Relaxed crystal structures

NaNi2O3 (P-3m1), relaxed in r2SCAN:
{"group": "P-3m1", "cell": {"a": 2.947, "c": 7.588}, "sites": [["Na", "1a", 0, 0, 0], ["Ni", "2d", "1/3", "2/3", 0.3383], ["O", "1b", 0, 0, 0.5], ["O", "2d", "1/3", "2/3", 0.7901]]}

Ce2ThS3 (P-3m1), relaxed in r2SCAN:
{"group": "P-3m1", "cell": {"a": 4.064, "c": 10.059}, "sites": [["Ce", "2d", "1/3", "2/3", 0.3309], ["Th", "1a", 0, 0, 0], ["S", "1b", 0, 0, 0.5], ["S", "2d", "1/3", "2/3", 0.8349]]}
